Relaxed crystal structures

Sr2ZnIrO6 (I4/m), relaxed in r2SCAN+rVV10:
{"group": "I4/m", "cell": {"a": 5.522, "c": 8.014}, "sites": [["Sr", "4d", 0, 0.5, 0.25], ["Zn", "2a", 0, 0, 0], ["Ir", "2b", 0, 0, 0.5], ["O", "4e", 0, 0, 0.2593], ["O", "8h", 0.2141, 0.3012, 0]]}

PbZn(BO3)2 (R-3), relaxed in r2SCAN+rVV10:
{"group": "R-3", "cell": {"a": 4.798, "c": 15.188}, "sites": [["Pb", "3a", 0, 0, 0], ["Zn", "3b", 0, 0, 0.5], ["B", "6c", 0, 0, 0.2488], ["O", "18f", 0.2805, -0.0122, 0.2489]]}

ZnPd(BO3)2 (R-3), relaxed in r2SCAN+rVV10:
{"group": "R-3", "cell": {"a": 4.642, "c": 14.593}, "sites": [["Pd", "3a", 0, 0, 0], ["Zn", "3b", 0, 0, 0.5], ["B", "6c", 0, 0, 0.2558], ["O", "18f", 0.2988, 0.006, 0.2531]]}

ZnCr(BO3)2 (R-3), relaxed in r2SCAN+rVV10:
{"group": "R-3", "cell": {"a": 4.6, "c": 14.253}, "sites": [["Cr", "3a", 0, 0, 0], ["Zn", "3b", 0, 0, 0.5], ["B", "6c", 0, 0, 0.2553], ["O", "18f", 0.3087, 0.02, 0.2547]]}

ZnMn(BO3)2 (R-3), relaxed in r2SCAN+rVV10:
{"group": "R-3", "cell": {"a": 4.575, "c": 14.278}, "sites": [["Mn", "3a", 0, 0, 0], ["Zn", "3b", 0, 0, 0.5], ["B", "6c", 0, 0, 0.2574], ["O", "18f", 0.3108, 0.0217, 0.2553]]}

Li2ZnOsO6 (R3), relaxed in r2SCAN+rVV10:
{"group": "R3", "cell": {"a": 5.012, "c": 13.404}, "sites": [["Os", "3a", 0, 0, -0.006], ["Zn", "3a", 0, 0, 0.504], ["Li", "3a", 0, 0, 0.2881], ["Li", "3a", 0, 0, 0.7894], ["O", "9b", 0.0282, 0.3197, 0.0662], ["O", "9b", 0.3005, 0.2892, -0.0927]]}

PbZn(BO3)2 (P2/c), relaxed in r2SCAN+rVV10:
{"group": "P2/c", "cell": {"a": 5.641, "b": 4.852, "c": 8.149, "beta": 107.87}, "sites": [["Pb", "2a", 0, 0, 0], ["Zn", "2b", 0.5, 0.5, 0], ["B", "2e", 0, 0.4985, 0.25], ["B", "2f", 0.5, 0.7717, 0.25], ["O", "2e", 0, 0.2131, 0.25], ["O", "2f", 0.5, 0.4901, 0.25], ["O", "4g", 0.1326, 0.6352, 0.3977], ["O", "4g", 0.6226, -0.0949, 0.4014]]}

PbZn(BO3)2 (P2/c), relaxed in r2SCAN+rVV10:
{"group": "P2/c", "cell": {"a": 5.728, "b": 4.829, "c": 7.618, "beta": 104.46}, "sites": [["Pb", "2a", 0, 0, 0], ["Zn", "2b", 0.5, 0.5, 0], ["B", "2e", 0, 0.5077, 0.25], ["B", "2f", 0.5, 0.0161, 0.25], ["O", "2e", 0, 0.2209, 0.25], ["O", "2f", 0.5, 0.2952, 0.25], ["O", "4g", 0.1461, 0.6399, 0.3947], ["O", "4g", 0.6431, 0.8565, 0.3896]]}

PbZn(BO3)2 (P2/c), relaxed in r2SCAN+rVV10:
{"group": "P2/n", "cell": {"a": 5.767, "b": 4.808, "c": 15.028, "beta": 103.86}, "sites": [["Pb", "4g", 0.7485, 0.7516, 0.8805], ["Zn", "4g", 0.2489, 0.2522, 0.8676], ["B", "2e", 0.75, 0.26, 0.75], ["B", "2f", 0.25, 0.7643, 0.75], ["B", "4g", 0.7479, 0.2508, 0.0028], ["O", "2e", 0.75, 0.9713, 0.75], ["O", "2f", 0.25, 0.0455, 0.75], ["O", "4g", 0.8943, 0.3948, 0.8228], ["O", "4g", 0.3917, 0.6085, 0.8204], ["O", "4g", 0.7553, 0.5363, 0.008], ["O", "4g", 0.6015, 0.1221, 0.9283], ["O", "4g", 0.8904, 0.0934, 0.0709]]}

PbZn(BO3)2 (P21/c), relaxed in r2SCAN+rVV10:
{"group": "P2_1/a", "cell": {"a": 5.774, "b": 9.622, "c": 7.526, "beta": 104}, "sites": [["Pb", "4e", 0.2522, 0.8854, 0.753], ["Zn", "4e", 0.2538, 0.8629, 0.2546], ["B", "4e", 0.7565, 0.8735, -0.0023], ["B", "4e", 0.7415, 0.8742, 0.494], ["O", "4e", 0.7503, 0.7305, -0.002], ["O", "4e", 0.9056, 0.9391, 0.1439], ["O", "4e", 0.6167, 0.9517, 0.8595], ["O", "4e", 0.7564, 0.0177, 0.5048], ["O", "4e", 0.6016, 0.8045, 0.3539], ["O", "4e", 0.8881, 0.803, 0.6422]]}

PbZn(BO3)2 (P21/c), relaxed in r2SCAN:
{"group": "P2_1/a", "cell": {"a": 5.805, "b": 9.641, "c": 7.562, "beta": 104.29}, "sites": [["Pb", "4e", 0.2519, 0.8852, 0.7531], ["Zn", "4e", 0.2535, 0.8626, 0.2546], ["B", "4e", 0.7561, 0.8736, -0.0024], ["B", "4e", 0.7413, 0.8742, 0.4936], ["O", "4e", 0.7507, 0.7309, -0.0023], ["O", "4e", 0.9048, 0.9391, 0.1437], ["O", "4e", 0.6159, 0.9515, 0.8597], ["O", "4e", 0.7563, 0.0175, 0.5039], ["O", "4e", 0.6013, 0.8043, 0.3542], ["O", "4e", 0.8877, 0.8033, 0.6418]]}

ZnPd(BO3)2 (P21/c), relaxed in r2SCAN+rVV10:
{"group": "P2_1/a", "cell": {"a": 5.557, "b": 9.245, "c": 7.258, "beta": 103.25}, "sites": [["Pd", "4e", 0.2515, 0.8731, 0.7527], ["Zn", "4e", 0.2531, 0.8713, 0.2559], ["B", "4e", 0.7402, 0.8768, -0.0032], ["B", "4e", 0.7483, 0.8751, 0.4899], ["O", "4e", 0.7658, 0.7293, -0.002], ["O", "4e", 0.8865, 0.9524, 0.1451], ["O", "4e", 0.5894, 0.9502, 0.8503], ["O", "4e", 0.76, 0.0235, 0.4923], ["O", "4e", 0.6004, 0.7977, 0.3555], ["O", "4e", 0.895, 0.8054, 0.6512]]}
